Relaxed point defects in PdSn2 (Fm-3m)

Each is one defect in a periodic cell, named by the atoms that it adds and removes. Nearby atoms may have rearranged, and its site needn't be the most stable one. Unless it was free, the lattice is the bulk crystal's, which may come from another functional.

One interstitial H atom (HPd16Sn32), relaxed in r2SCAN with the lattice free:
49
Lattice="-6.508 6.4683 6.4745 -6.5148 -6.5328 6.5328 6.5079 6.4746 6.4683" pbc="T T T"
Sn -1.634 1.597 1.632
Pd -3.257 -0.016 3.27
Sn -4.869 -1.603 4.892
Sn -4.878 1.623 4.877
Sn -1.6 1.592 4.852
Sn -4.85 4.843 4.872
Sn -1.614 4.834 4.859
Sn 1.646 4.839 4.854
Pd -6.496 -0.02 6.514
Pd -3.224 3.198 6.484
Pd 0.021 6.455 6.48
Pd -6.53 6.353 6.582
Sn -8.118 -1.675 8.136
Sn -4.876 -1.676 8.135
Sn -8.134 1.567 8.127
Sn -4.855 1.572 8.125
Sn -1.613 1.575 8.09
Sn -8.151 4.787 8.147
Sn -4.852 4.802 8.132
Sn -1.611 4.838 8.096
Sn 1.636 4.838 8.097
Sn -4.85 8.063 8.092
Sn -1.614 8.076 8.1
Sn 1.646 8.08 8.095
Pd -3.25 -0.068 9.75
Pd -6.489 3.192 9.742
Pd 0.01 3.234 9.7
Pd -3.224 6.451 9.737
Pd -6.498 -3.298 9.763
Pd -9.74 -0.071 9.759
Sn -11.183 1.722 11.212
Sn -1.74 1.648 11.286
Sn -4.878 8.057 11.312
Sn -1.6 8.083 11.343
Sn -1.634 11.302 11.338
Sn -8.056 1.554 11.381
Sn -4.9 1.556 11.379
Sn -8.134 4.808 11.368
Sn -4.855 4.81 11.362
Sn -1.613 4.844 11.36
H 0.143 1.016 11.919
Pd -9.74 3.175 13.005
Pd -3.25 3.185 13.002
Pd -6.496 6.421 12.955
Pd -3.257 9.665 12.95
Sn -4.87 8.042 14.538
Sn -8.118 4.799 14.609
Sn -4.876 4.8 14.611
Pd -6.498 3.172 16.233
